Relaxed structures from a DFT study of the midpoint of the slip by 1/3[1-100] on (0001) in a random hcp Ru0.917Ti0.083 alloy

They can include metastable forms and reference structures, such as a clean host or a free molecule. Learned potentials proposed many of the starting structures, and made any amorphous part.

The alloy (Ru66Ti6), relaxed in r2SCAN with the slip held at 50% of its length:
72
Lattice="8.1359 -4.6973 0 0 9.3946 0 -0.678 -0.3914 12.9619" pbc="T T T"
Ru 0.688 0.425 1.211
Ti 7.436 2.727 1.167
Ru 1.994 2.787 1.239
Ru 2.055 7.429 1.248
Ru 4.782 -1.969 1.269
Ru 7.465 -1.984 1.283
Ru 3.394 0.342 1.258
Ru 6.105 0.387 1.279
Ru 4.733 2.734 1.254
Ru 0.675 5.064 1.279
Ru 3.382 5.125 1.253
Ru 6.081 5.115 1.277
Ti 2.062 1.196 3.335
Ru 4.778 1.182 3.329
Ru 3.397 3.533 3.348
Ru 2.025 5.866 3.343
Ru 7.457 -3.542 3.364
Ru 3.392 -1.195 3.379
Ru 6.111 -1.173 3.378
Ru 7.454 1.191 3.383
Ru 0.669 3.511 3.369
Ru 6.113 3.491 3.351
Ru 4.738 5.855 3.37
Ru 0.696 8.223 3.38
Ru 4.762 -1.969 5.48
Ru 7.467 -1.963 5.486
Ru 0.681 0.387 5.548
Ru 3.347 0.367 5.501
Ru 6.105 0.38 5.508
Ti 4.727 2.744 5.518
Ru 7.472 2.735 5.485
Ru 2.013 2.751 5.538
Ru 0.677 5.086 5.509
Ru 3.384 5.114 5.489
Ru 6.109 5.095 5.499
Ru 2.02 7.438 5.48
Ti 3.385 -1.142 7.583
Ru 4.739 5.859 7.638
Ru 7.442 -3.508 7.662
Ru 6.103 -1.171 7.665
Ru 2.013 1.188 7.657
Ru 4.778 1.181 7.69
Ru 7.445 1.18 7.656
Ru 0.667 3.539 7.672
Ru 3.395 3.534 7.686
Ru 6.094 3.524 7.681
Ru 2.035 5.867 7.662
Ru 0.674 8.23 7.677
Ru 7.488 -1.972 9.807
Ru 0.689 0.379 9.769
Ru 3.377 0.377 9.83
Ru 6.101 0.399 9.799
Ru 2.029 2.732 9.794
Ru 4.729 2.728 9.796
Ru 7.463 2.736 9.797
Ru 0.684 5.1 9.777
Ru 3.382 5.095 9.79
Ru 6.109 5.096 9.801
Ru 2.034 7.45 9.832
Ti 4.785 -1.966 9.91
Ru 7.432 -3.5 11.904
Ru 6.127 -1.167 11.945
Ru 4.773 1.154 11.929
Ru 7.484 1.157 11.861
Ru 3.373 3.528 11.912
Ru 6.08 3.547 11.879
Ru 0.665 3.578 11.879
Ru 4.753 5.836 11.928
Ru 2.028 5.864 11.895
Ru 0.655 8.201 11.936
Ru 3.377 -1.204 11.952
Ti 2.062 1.193 11.996

The alloy (Ru66Ti6), relaxed in r2SCAN with the slip held at 50% of its length:
72
Lattice="8.1359 -4.6973 0 0 9.3946 0 0 -0.7829 12.9595" pbc="T T T"
Ru 5.37 3.11 1.044
Ru 6.776 -3.91 1.103
Ru 2.751 -1.587 1.08
Ru 5.42 -1.574 1.05
Ru 1.305 0.808 1.134
Ru 4.123 0.78 1.144
Ru 6.777 0.784 1.078
Ru 0.025 3.13 1.062
Ru 2.702 3.137 1.082
Ru 1.383 5.474 1.086
Ru 4.051 5.455 1.099
Ti 8.105 3.178 1.186
Ti 2.724 0.77 3.337
Ru 8.073 -3.925 3.428
Ru 4.082 -1.564 3.394
Ru 6.818 -1.568 3.385
Ru 5.522 0.763 3.37
Ru 8.127 0.789 3.39
Ru 1.338 3.128 3.382
Ru 6.754 3.097 3.388
Ru 4.062 3.16 3.351
Ru 2.725 5.483 3.393
Ru 5.42 5.463 3.394
Ru 1.383 7.845 3.386
Ti 5.389 2.344 5.445
Ru 5.44 -2.359 5.472
Ru 1.368 0.004 5.535
Ru 4.024 -0.026 5.506
Ru 6.789 -0.012 5.504
Ru 0.017 2.337 5.486
Ru 2.699 2.368 5.541
Ru 1.352 4.699 5.496
Ru 4.063 4.721 5.51
Ru 6.776 4.699 5.507
Ru 0.003 7.037 5.505
Ru 2.708 7.048 5.466
Ru 8.112 -3.904 7.648
Ru 6.785 -1.563 7.617
Ti 4.065 -1.526 7.578
Ru 2.69 0.804 7.646
Ru 8.129 0.784 7.611
Ru 1.346 3.147 7.636
Ru 2.706 5.47 7.644
Ru 5.419 5.466 7.613
Ru 1.351 7.839 7.639
Ru 5.458 0.797 7.671
Ru 4.072 3.143 7.66
Ru 6.774 3.125 7.653
Ru 1.36 -0.003 9.759
Ru 4.058 -0.002 9.797
Ru 6.784 0.014 9.793
Ru 0.029 2.333 9.809
Ru 5.42 2.343 9.764
Ru 2.703 2.356 9.79
Ru 1.356 4.706 9.793
Ru 4.045 4.705 9.806
Ru 6.796 4.689 9.801
Ru 0.008 7.04 9.833
Ru 2.711 7.047 9.808
Ti 5.463 -2.379 9.864
Ru 8.132 -3.914 11.941
Ru 5.439 0.783 11.931
Ru 8.135 0.79 11.904
Ru 1.345 3.148 11.935
Ru 4.076 3.14 11.917
Ru 6.786 3.124 11.931
Ru 2.71 5.482 11.942
Ru 5.416 5.474 11.931
Ru 1.36 7.813 11.95
Ru 4.057 -1.574 11.962
Ru 6.781 -1.56 11.951
Ti 2.71 0.783 11.989

The alloy (Ru66Ti6), relaxed in r2SCAN with the slip held at 50% of its length:
72
Lattice="8.1359 -4.6973 0 0 9.3946 0 0.678 -0.3914 12.9627" pbc="T T T"
Ru 6.777 -3.913 1.106
Ru 5.432 -1.569 1.09
Ru 8.171 -1.579 1.115
Ru 2.718 -1.548 1.136
Ru 1.331 0.776 1.129
Ru 4.075 0.776 1.112
Ru 6.777 0.795 1.112
Ru 2.712 3.146 1.132
Ru 5.394 3.115 1.101
Ti 8.135 3.132 1.142
Ru 1.358 5.478 1.103
Ru 4.046 5.48 1.106
Ru 8.086 -3.143 3.22
Ru 6.812 -0.761 3.178
Ru 5.427 1.551 3.202
Ru 8.129 1.555 3.25
Ru 4.118 3.948 3.23
Ru 6.813 3.929 3.206
Ru 2.706 6.248 3.188
Ru 5.402 6.238 3.184
Ru 4.128 -0.826 3.258
Ti 2.667 1.574 3.251
Ru 1.372 3.932 3.256
Ru 1.367 8.592 3.292
Ru 7.502 -4.276 5.544
Ru 6.12 -1.971 5.477
Ru 4.704 0.398 5.477
Ru 7.471 0.358 5.517
Ru 0.679 2.713 5.521
Ti 6.108 2.727 5.466
Ru 3.374 2.768 5.527
Ru 2.036 5.107 5.548
Ru 4.741 5.112 5.527
Ru 0.659 7.445 5.546
Ru 3.335 7.417 5.486
Ru 2.038 0.363 5.589
Ti 4.735 -1.144 7.5
Ru 7.447 -1.174 7.629
Ru 3.387 1.201 7.649
Ru 6.129 1.181 7.646
Ru 2.024 3.537 7.634
Ru 4.748 3.526 7.648
Ru 0.668 5.877 7.639
Ru 6.092 5.858 7.597
Ru 2.03 -1.166 7.655
Ru 0.664 1.191 7.658
Ru 7.443 3.518 7.657
Ru 3.4 5.876 7.65
Ru 2.039 0.394 9.746
Ru 2.04 5.091 9.75
Ru 7.468 -4.309 9.768
Ru 3.4 -1.957 9.794
Ti 6.145 -1.979 9.832
Ru 4.743 0.383 9.792
Ru 7.453 0.397 9.769
Ru 0.706 2.734 9.783
Ru 6.087 2.734 9.759
Ru 3.384 2.75 9.758
Ru 4.728 5.09 9.776
Ru 0.676 7.431 9.799
Ru 0.656 1.184 11.93
Ru 6.123 1.178 11.919
Ru 2.021 3.537 11.934
Ru 4.754 3.53 11.928
Ru 7.455 3.52 11.924
Ru 0.673 5.87 11.903
Ru 6.1 5.86 11.948
Ru 2.041 8.205 11.899
Ru 4.734 -1.194 11.958
Ru 7.472 -1.172 11.972
Ti 3.396 1.176 11.957
Ru 3.385 5.887 11.951

The alloy (Ru66Ti6), relaxed in r2SCAN with the slip held at 50% of its length:
72
Lattice="8.1359 -4.6973 0 0 9.3946 0 -0.678 0.3914 12.9658" pbc="T T T"
Ru 6.779 -3.907 1.107
Ru 2.719 -1.562 1.114
Ru 5.429 -1.569 1.103
Ru 1.328 0.781 1.102
Ru 4.094 0.766 1.113
Ru 6.78 0.784 1.117
Ru 0.027 3.114 1.126
Ru 5.388 3.11 1.119
Ru 2.704 3.171 1.101
Ru 1.367 5.478 1.112
Ru 4.054 5.473 1.111
Ti -0.016 7.844 1.104
Ru 4.081 -0.806 3.243
Ru 6.788 -0.792 3.237
Ru -0.011 1.556 3.234
Ti 2.723 1.582 3.216
Ru 5.47 1.57 3.236
Ru 4.073 3.92 3.235
Ru 2.714 6.257 3.209
Ru 1.379 -0.781 3.285
Ru 1.343 3.916 3.257
Ru 6.779 3.892 3.254
Ru 5.423 6.249 3.252
Ru -0.007 6.274 3.268
Ru 4.016 0.79 5.304
Ru 0.007 3.107 5.327
Ru 1.36 5.49 5.343
Ru 4.051 5.496 5.346
Ru 0.01 7.831 5.347
Ru 2.725 7.784 5.315
Ru 6.775 -3.871 5.357
Ru 5.411 -1.549 5.363
Ru 1.342 0.78 5.418
Ru 6.782 0.752 5.385
Ru 2.688 3.148 5.412
Ti 5.462 3.103 5.421
Ti 3.328 -0.357 7.499
Ru 3.416 4.328 7.636
Ru 4.746 6.647 7.633
Ru 7.443 -2.732 7.669
Ru 6.105 -0.377 7.66
Ru 2.051 1.951 7.688
Ru 4.761 1.973 7.696
Ru 7.459 1.955 7.673
Ru 0.677 4.326 7.653
Ru 6.107 4.328 7.688
Ru 2.013 6.627 7.68
Ru 0.665 9.007 7.658
Ru 0.679 1.176 9.748
Ru 6.116 -3.527 9.761
Ru 2.048 -1.174 9.773
Ti 4.795 -1.197 9.824
Ru 7.481 -1.186 9.784
Ru 3.392 1.158 9.783
Ru 6.092 1.177 9.764
Ru 2.032 3.534 9.755
Ru 4.727 3.522 9.774
Ru 7.453 3.514 9.788
Ru 0.68 5.871 9.768
Ru 3.373 5.889 9.761
Ru 7.432 -2.73 11.9
Ru 3.38 -0.415 11.936
Ru 6.112 -0.39 11.943
Ru 4.776 1.966 11.906
Ru 7.448 1.956 11.884
Ru 0.658 4.315 11.892
Ru 3.403 4.319 11.878
Ru 6.096 4.306 11.89
Ru 4.744 6.645 11.94
Ru 2.033 6.664 11.909
Ru 0.687 8.981 11.872
Ti 2.042 1.965 11.977

The alloy (Ru66Ti6), relaxed in r2SCAN with the slip held at 50% of its length:
72
Lattice="8.1359 -4.6973 0 0 9.3946 0 0 0.7829 12.9609" pbc="T T T"
Ru 5.428 -1.565 1.065
Ru 1.325 0.789 1.088
Ru 4.093 0.762 1.092
Ru 6.777 0.775 1.097
Ru 0.027 3.109 1.101
Ru 5.384 3.105 1.099
Ti 8.12 3.141 1.09
Ru 2.701 3.166 1.075
Ru 1.371 5.483 1.069
Ru 4.057 5.484 1.086
Ru 6.782 5.492 1.077
Ru 2.723 7.832 1.101
Ru 6.79 -0.781 3.224
Ti 2.739 1.574 3.181
Ru 5.47 1.567 3.214
Ru 4.078 3.939 3.235
Ru 6.776 3.896 3.241
Ru 2.714 6.256 3.223
Ru 8.124 -3.137 3.255
Ru 4.072 -0.806 3.259
Ru 8.13 1.563 3.282
Ru 1.349 3.921 3.257
Ru 5.42 6.245 3.256
Ru 1.365 8.599 3.273
Ru 5.438 -1.566 5.346
Ru 1.371 0.781 5.408
Ru 4.028 0.761 5.357
Ru 6.773 0.772 5.4
Ru 0.006 3.124 5.357
Ru 2.709 3.135 5.395
Ti 5.398 3.118 5.441
Ru 8.129 3.127 5.381
Ru 1.361 5.481 5.379
Ru 4.071 5.51 5.393
Ru 6.772 5.484 5.381
Ru 2.708 7.833 5.377
Ru 8.122 -3.105 7.463
Ti 4.034 -0.833 7.488
Ru 6.837 -0.785 7.468
Ru 5.448 1.532 7.549
Ru 2.716 1.611 7.484
Ru 8.124 1.583 7.479
Ru 1.348 3.921 7.475
Ru 4.058 3.934 7.506
Ru 6.802 3.921 7.523
Ru 2.678 6.266 7.489
Ru 5.426 6.297 7.508
Ru 1.313 8.637 7.497
Ru 1.319 1.53 9.721
Ru 6.789 -3.152 9.771
Ru 2.687 -0.79 9.815
Ti 5.497 -0.722 9.798
Ru 4.071 1.549 9.766
Ru 6.799 1.569 9.797
Ru 0.065 3.9 9.823
Ru 2.709 3.94 9.8
Ru 5.39 3.895 9.789
Ru 8.135 3.915 9.847
Ru 1.364 6.255 9.795
Ru 4.044 6.264 9.77
Ru 5.416 -2.359 11.937
Ru 8.122 -2.347 11.886
Ru 1.367 -0.011 11.885
Ru 4.064 -0.022 11.92
Ru 6.784 -0.004 11.916
Ti 2.71 2.354 11.903
Ru 5.429 2.351 11.892
Ru 8.134 2.361 11.911
Ru 1.336 4.706 11.902
Ru 4.085 4.716 11.894
Ru 6.777 4.697 11.909
Ru 2.722 7.048 11.905

The alloy (Ru66Ti6), relaxed in r2SCAN with the slip held at 50% of its length:
72
Lattice="8.1359 -4.6973 0 0 9.3946 0 0.678 0.3914 12.9574" pbc="T T T"
Ti 8.123 3.136 1.048
Ru 5.433 -1.562 1.107
Ru 8.154 -1.581 1.072
Ru 1.345 0.787 1.097
Ru 4.076 0.769 1.07
Ru 6.783 0.774 1.072
Ru 2.698 3.145 1.051
Ru 5.387 3.111 1.096
Ru 1.366 5.489 1.083
Ru 4.06 5.485 1.096
Ru 6.795 5.476 1.099
Ru 2.706 7.847 1.084
Ru 8.13 -3.135 3.236
Ru 6.794 -0.777 3.191
Ti 2.728 1.574 3.199
Ru 5.468 1.555 3.191
Ru 8.134 1.566 3.245
Ru 1.348 3.92 3.222
Ru 4.069 3.939 3.203
Ru 6.783 3.894 3.219
Ru 5.423 6.241 3.215
Ru 2.713 6.26 3.199
Ru 4.07 -0.806 3.252
Ru 1.368 8.606 3.256
Ru 5.446 -1.578 5.352
Ru 8.142 -1.569 5.36
Ru 1.35 0.781 5.427
Ru 4.032 0.76 5.37
Ru 6.783 0.769 5.393
Ru 2.685 3.139 5.405
Ti 5.404 3.134 5.356
Ru 8.149 3.122 5.367
Ru 1.356 5.478 5.394
Ru 4.061 5.503 5.389
Ru 6.782 5.494 5.379
Ru 2.711 7.827 5.359
Ru 8.112 -3.12 7.532
Ru 6.773 -0.775 7.492
Ti 4.078 -0.744 7.497
Ru 2.694 1.58 7.496
Ru 5.453 1.582 7.545
Ru 8.122 1.575 7.508
Ru 1.351 3.923 7.515
Ru 4.079 3.911 7.523
Ru 6.772 3.906 7.513
Ru 2.706 6.252 7.509
Ru 5.413 6.263 7.508
Ru 1.352 8.626 7.527
Ru 8.169 -1.568 9.625
Ru 1.368 0.81 9.613
Ru 4.035 0.774 9.639
Ru 6.773 0.787 9.631
Ru 5.432 3.139 9.609
Ru 2.697 3.156 9.609
Ru 1.333 5.479 9.598
Ru 4.032 5.488 9.619
Ru 6.794 5.456 9.626
Ru 2.754 7.828 9.617
Ru 8.152 3.142 9.655
Ti 5.466 -1.64 9.801
Ru 2.028 -0.409 11.857
Ru 7.433 -0.413 11.92
Ru 0.658 1.943 11.916
Ru 6.118 1.95 11.912
Ti 3.448 1.992 11.882
Ru 1.987 4.349 11.924
Ru 4.747 4.345 11.909
Ru 7.431 4.317 11.927
Ru 0.693 6.649 11.914
Ru 3.389 6.657 11.95
Ru 6.133 -2.78 12.002
Ru 4.745 -0.413 11.966

The alloy (Ru66Ti6), relaxed in r2SCAN with the slip held at 50% of its length:
72
Lattice="8.1359 -4.6973 0 0 9.3945 0 -0.678 -0.3914 12.9633" pbc="T T T"
Ti 0.597 0.356 1.075
Ru 7.478 2.728 1.229
Ru 2.051 2.794 1.207
Ru 0.689 5.083 1.249
Ru 4.772 -1.988 1.275
Ru 7.466 -1.937 1.275
Ru 3.32 0.385 1.257
Ru 6.112 0.382 1.264
Ru 4.764 2.725 1.278
Ru 3.391 5.113 1.274
Ru 6.095 5.076 1.269
Ru 2.082 7.395 1.276
Ru 6.107 -1.165 3.349
Ru 4.769 1.182 3.35
Ru 7.474 -3.518 3.37
Ru 3.379 -1.196 3.368
Ti 2.077 1.206 3.391
Ru 7.452 1.174 3.357
Ru 0.666 3.509 3.364
Ru 3.413 3.522 3.362
Ru 6.119 3.51 3.358
Ru 2.026 5.87 3.367
Ru 4.753 5.875 3.385
Ru 0.7 8.229 3.362
Ru 4.721 -1.966 5.479
Ru 7.46 -1.979 5.49
Ru 0.668 0.384 5.523
Ru 3.379 0.372 5.522
Ti 6.097 0.39 5.525
Ru 4.745 2.752 5.486
Ru 7.456 2.751 5.499
Ru 0.684 5.081 5.481
Ru 3.381 5.089 5.468
Ru 6.098 5.078 5.494
Ru 2.039 7.433 5.497
Ru 2.029 2.751 5.554
Ru 2.029 1.166 7.608
Ru 0.653 3.532 7.642
Ru 6.099 3.498 7.646
Ru 7.471 -3.507 7.688
Ru 3.37 -1.175 7.683
Ru 6.119 -1.166 7.684
Ru 4.741 1.194 7.699
Ru 7.456 1.169 7.692
Ru 3.399 3.514 7.66
Ru 2.031 5.873 7.664
Ti 4.756 5.873 7.665
Ru 0.682 8.213 7.671
Ru 4.711 -1.967 9.83
Ru 7.454 -1.962 9.778
Ru 0.679 0.374 9.811
Ru 3.388 0.4 9.802
Ru 6.08 0.392 9.797
Ti 2.043 2.748 9.815
Ru 7.448 2.742 9.802
Ru 4.759 2.756 9.797
Ru 0.684 5.095 9.803
Ru 3.383 5.114 9.838
Ru 6.093 5.081 9.807
Ru 2.044 7.439 9.759
Ru 7.444 -3.463 11.867
Ru 6.125 -1.186 11.918
Ru 1.981 1.184 11.931
Ru 4.734 1.227 11.909
Ru 7.436 1.161 11.897
Ru 6.114 3.533 11.913
Ru 0.661 3.555 11.902
Ru 4.753 5.825 11.897
Ru 2.027 5.874 11.918
Ru 0.703 8.178 11.886
Ti 3.447 -1.126 12.022
Ru 3.388 3.5 11.973

The alloy (Ru66Ti6), relaxed in r2SCAN with the slip held at 50% of its length:
72
Lattice="8.1359 -4.6973 0 0 9.3945 0 0 -0.7829 12.9579" pbc="T T T"
Ru 6.736 -3.923 1.065
Ru 5.427 -1.56 1.068
Ru 8.116 -1.558 1.085
Ti 1.328 0.806 1.062
Ru 4.128 0.8 1.137
Ru 6.777 0.768 1.058
Ru 2.712 3.112 1.096
Ru 5.449 3.114 1.084
Ru 8.132 3.104 1.098
Ru 1.357 5.476 1.078
Ru 4.085 5.492 1.092
Ru 2.708 -1.609 1.156
Ru 8.109 -3.915 3.394
Ru 6.774 -1.593 3.358
Ru 4.105 -1.545 3.36
Ti 2.765 0.74 3.406
Ru 5.494 0.798 3.413
Ru 1.339 3.136 3.376
Ru 4.072 3.142 3.371
Ru 6.781 3.137 3.401
Ru 0.021 5.49 3.358
Ru 2.692 5.493 3.391
Ru 5.435 5.47 3.433
Ru 1.346 7.843 3.381
Ru 5.403 -2.372 5.499
Ru 1.349 0 5.513
Ru 4.069 -0.011 5.514
Ti 6.772 -0.016 5.479
Ru 0.018 2.327 5.481
Ru 2.701 2.362 5.54
Ru 5.413 2.357 5.49
Ru 8.13 2.353 5.506
Ru 1.352 4.691 5.48
Ru 4.056 4.702 5.479
Ru 6.776 4.69 5.5
Ru 2.717 7.054 5.496
Ru 6.804 -1.556 7.64
Ru 2.709 0.781 7.599
Ru 1.332 3.136 7.623
Ru 4.076 3.112 7.626
Ru 6.775 3.105 7.624
Ru 2.7 5.482 7.622
Ti 5.437 5.483 7.649
Ru 1.356 7.822 7.626
Ru 4.048 -1.563 7.668
Ru 0.013 0.802 7.663
Ru 5.422 0.804 7.69
Ru 8.135 0.776 7.657
Ru 5.396 -2.35 9.817
Ru 8.125 -2.363 9.781
Ru 1.346 -0.013 9.816
Ru 4.073 0 9.78
Ru 6.774 0.003 9.781
Ti 2.713 2.356 9.781
Ru 5.435 2.362 9.816
Ru 8.13 2.355 9.801
Ru 1.361 4.712 9.812
Ru 4.057 4.721 9.825
Ru 6.776 4.691 9.808
Ru 2.715 7.04 9.755
Ru 6.786 -1.549 11.917
Ru 0.01 0.794 11.929
Ru 2.674 0.819 11.931
Ru 5.427 0.8 11.921
Ru 1.365 3.131 11.947
Ru 0.003 5.48 11.922
Ru 2.721 5.472 11.936
Ru 5.422 5.473 11.923
Ru 1.354 7.814 11.907
Ti 4.037 -1.542 11.995
Ru 4.083 3.136 11.968
Ru 6.795 3.132 11.952

The alloy (Ru66Ti6), relaxed in r2SCAN with the slip held at 50% of its length:
72
Lattice="8.1359 -4.6973 0 0 9.3945 0 0.678 -0.3914 12.9607" pbc="T T T"
Ru 5.419 -1.573 1.115
Ru 8.147 -1.566 1.111
Ti 1.377 0.74 1.069
Ru 4.069 0.781 1.13
Ru 6.778 0.776 1.1
Ru 2.702 3.139 1.09
Ru 5.408 3.117 1.125
Ru 8.123 3.127 1.11
Ru 1.362 5.489 1.112
Ru 4.065 5.497 1.105
Ru 6.782 5.473 1.09
Ru 2.724 7.81 1.132
Ru 5.457 -3.143 3.226
Ru 8.177 -3.132 3.198
Ru 4.059 -0.816 3.207
Ru 6.753 -0.811 3.205
Ru 5.476 1.576 3.247
Ru 8.159 1.598 3.199
Ru 1.339 3.922 3.22
Ru 4.075 3.94 3.195
Ru 6.777 3.912 3.19
Ru 2.723 6.243 3.226
Ru 1.322 8.591 3.23
Ti 2.754 1.621 3.407
Ru 6.069 -1.979 5.512
Ru 3.381 -1.949 5.537
Ru 4.707 0.389 5.487
Ti 7.468 0.363 5.451
Ru 0.673 2.719 5.504
Ru 6.122 2.778 5.511
Ru 2.017 5.088 5.506
Ru 4.739 5.076 5.5
Ru 7.456 5.077 5.508
Ru 2.01 0.335 5.575
Ru 3.411 2.778 5.594
Ru 0.703 7.462 5.562
Ti 6.118 -3.52 7.599
Ru 4.738 -1.16 7.634
Ru 7.468 -1.166 7.633
Ru 3.387 1.174 7.626
Ru 2.011 3.527 7.624
Ru 4.768 3.517 7.631
Ru 7.452 3.5 7.628
Ru 0.663 5.856 7.641
Ru 3.383 5.867 7.636
Ru 2.042 -1.176 7.654
Ru 0.683 1.187 7.657
Ru 6.095 1.183 7.659
Ru 3.399 7.424 9.734
Ru 6.081 -1.957 9.81
Ru 2.022 0.386 9.798
Ru 4.758 0.395 9.75
Ru 7.446 0.393 9.753
Ru 0.662 2.725 9.769
Ru 6.115 2.739 9.795
Ti 3.391 2.761 9.77
Ru 2.032 5.106 9.77
Ru 4.739 5.12 9.802
Ru 7.454 5.079 9.774
Ru 0.666 7.434 9.769
Ru 7.479 -1.159 11.943
Ti 4.742 -1.148 11.948
Ru 0.682 1.18 11.916
Ru 3.362 1.211 11.918
Ru 6.113 1.19 11.929
Ru 2.027 3.533 11.943
Ru 0.677 5.871 11.937
Ru 3.391 5.853 11.94
Ru 6.104 5.86 11.916
Ru 2.017 8.21 11.896
Ru 4.759 3.529 11.961
Ru 7.458 3.525 11.953

The alloy (Ru66Ti6), relaxed in r2SCAN with the slip held at 50% of its length:
72
Lattice="8.1359 -4.6973 0 0 9.3945 0 -0.678 0.3914 12.9644" pbc="T T T"
Ti 1.353 0.744 1.015
Ru 5.421 -1.58 1.11
Ru 4.063 0.79 1.124
Ru 6.778 0.776 1.121
Ru 0.012 3.134 1.102
Ru 2.703 3.148 1.068
Ru 5.433 3.12 1.105
Ru 1.356 5.489 1.114
Ru 4.067 5.499 1.114
Ru 6.772 5.469 1.128
Ru -0.01 7.818 1.102
Ru 2.734 7.798 1.136
Ru 5.436 -3.134 3.239
Ru 4.068 -0.792 3.24
Ru 6.784 -0.777 3.239
Ru 0.011 1.562 3.244
Ru 5.452 1.581 3.219
Ru 1.333 3.92 3.23
Ru 4.083 3.9 3.225
Ru -0.003 6.264 3.245
Ru 2.717 6.257 3.24
Ru 1.379 -0.782 3.258
Ru 6.793 3.905 3.259
Ti 2.747 1.598 3.35
Ru 5.417 -1.568 5.315
Ru 0.003 3.104 5.327
Ru 5.411 3.137 5.343
Ru 1.373 5.494 5.331
Ru 4.068 5.454 5.307
Ru 2.724 -1.57 5.355
Ru 1.328 0.754 5.371
Ru 4.052 0.763 5.424
Ti 6.808 0.753 5.433
Ru 2.693 3.174 5.385
Ru 6.745 5.49 5.388
Ru -0.003 7.849 5.361
Ti 4.749 -2.741 7.588
Ru 2.064 1.912 7.595
Ru 0.632 4.319 7.622
Ru 7.494 -2.703 7.664
Ru 3.376 -0.417 7.701
Ru 6.085 -0.379 7.708
Ru 4.779 1.99 7.661
Ru 7.464 1.968 7.705
Ru 3.377 4.297 7.658
Ru 6.11 4.286 7.651
Ru 2.017 6.642 7.651
Ru 0.662 9.011 7.675
Ti 2.024 3.538 9.72
Ru 2.037 8.213 9.748
Ru 4.72 -1.189 9.79
Ru 7.44 -1.188 9.753
Ru 0.679 1.18 9.785
Ru 3.41 1.176 9.751
Ru 6.092 1.182 9.796
Ru 4.747 3.539 9.766
Ru 7.44 3.524 9.771
Ru 0.677 5.877 9.777
Ru 3.388 5.892 9.782
Ru 6.111 5.859 9.795
Ru 7.456 -2.73 11.894
Ru 6.12 -0.38 11.931
Ru 2.005 1.996 11.904
Ru 4.755 1.982 11.876
Ru 7.457 1.956 11.905
Ru 0.672 4.311 11.925
Ru 3.411 4.312 11.946
Ru 6.105 4.31 11.938
Ru 2.038 6.635 11.9
Ru 4.747 6.635 11.893
Ru 0.664 8.987 11.867
Ti 3.383 -0.359 11.951

The alloy (Ru66Ti6), relaxed in r2SCAN with the slip held at 50% of its length:
72
Lattice="8.1359 -4.6973 0 0 9.3945 0 0 0.7829 12.9614" pbc="T T T"
Ti 1.364 0.74 1.006
Ru 5.417 -1.577 1.083
Ru 4.065 0.782 1.098
Ru 6.778 0.777 1.095
Ru 0.013 3.136 1.095
Ru 5.423 3.134 1.093
Ru 8.125 3.121 1.071
Ru 2.707 3.151 1.061
Ru 1.36 5.481 1.071
Ru 4.066 5.495 1.084
Ru 6.769 5.469 1.081
Ru 2.729 7.799 1.123
Ru 4.067 -0.806 3.218
Ru 6.788 -0.792 3.219
Ru 0.008 1.57 3.24
Ru 5.454 1.589 3.214
Ru 4.094 3.922 3.233
Ru 6.795 3.9 3.243
Ru 0.007 6.262 3.225
Ru 2.709 6.252 3.241
Ti 2.755 1.608 3.305
Ru 1.326 3.919 3.253
Ru 5.43 6.267 3.274
Ru 1.366 8.599 3.271
Ru 5.397 -1.571 5.349
Ru 1.352 0.77 5.393
Ru 4.059 0.761 5.408
Ti 6.773 0.775 5.401
Ru 0.003 3.111 5.389
Ru 2.705 3.135 5.393
Ru 5.421 3.14 5.371
Ru 8.127 3.139 5.382
Ru 1.354 5.476 5.38
Ru 4.068 5.495 5.371
Ru 6.767 5.475 5.383
Ru 2.729 7.826 5.383
Ru 4.039 -0.757 7.529
Ru 6.803 -0.788 7.503
Ru 0.023 1.565 7.485
Ru 2.693 1.583 7.47
Ru 5.446 1.562 7.491
Ru 1.303 3.923 7.477
Ru 4.099 3.911 7.481
Ru 6.776 3.893 7.469
Ru 0.014 6.267 7.514
Ru 2.677 6.269 7.483
Ru 1.365 8.61 7.488
Ti 5.433 6.239 7.573
Ru 4.094 1.57 9.748
Ti 2.722 3.967 9.7
Ru 6.798 -3.146 9.824
Ru 2.676 -0.806 9.757
Ru 5.433 -0.773 9.791
Ru 8.096 -0.788 9.814
Ru 6.758 1.549 9.809
Ru 1.339 1.56 9.815
Ru 5.46 3.921 9.815
Ru 8.124 3.911 9.787
Ru 1.347 6.263 9.804
Ru 4.052 6.286 9.822
Ru 5.426 -2.352 11.916
Ru 1.355 -0.009 11.879
Ti 4.057 0.023 11.874
Ru 6.78 0.018 11.928
Ru 8.134 2.35 11.915
Ru 0.007 2.369 11.884
Ru 2.68 2.382 11.902
Ru 5.424 2.375 11.889
Ru 1.359 4.691 11.919
Ru 4.085 4.691 11.914
Ru 6.788 4.696 11.939
Ru 2.719 7.028 11.897
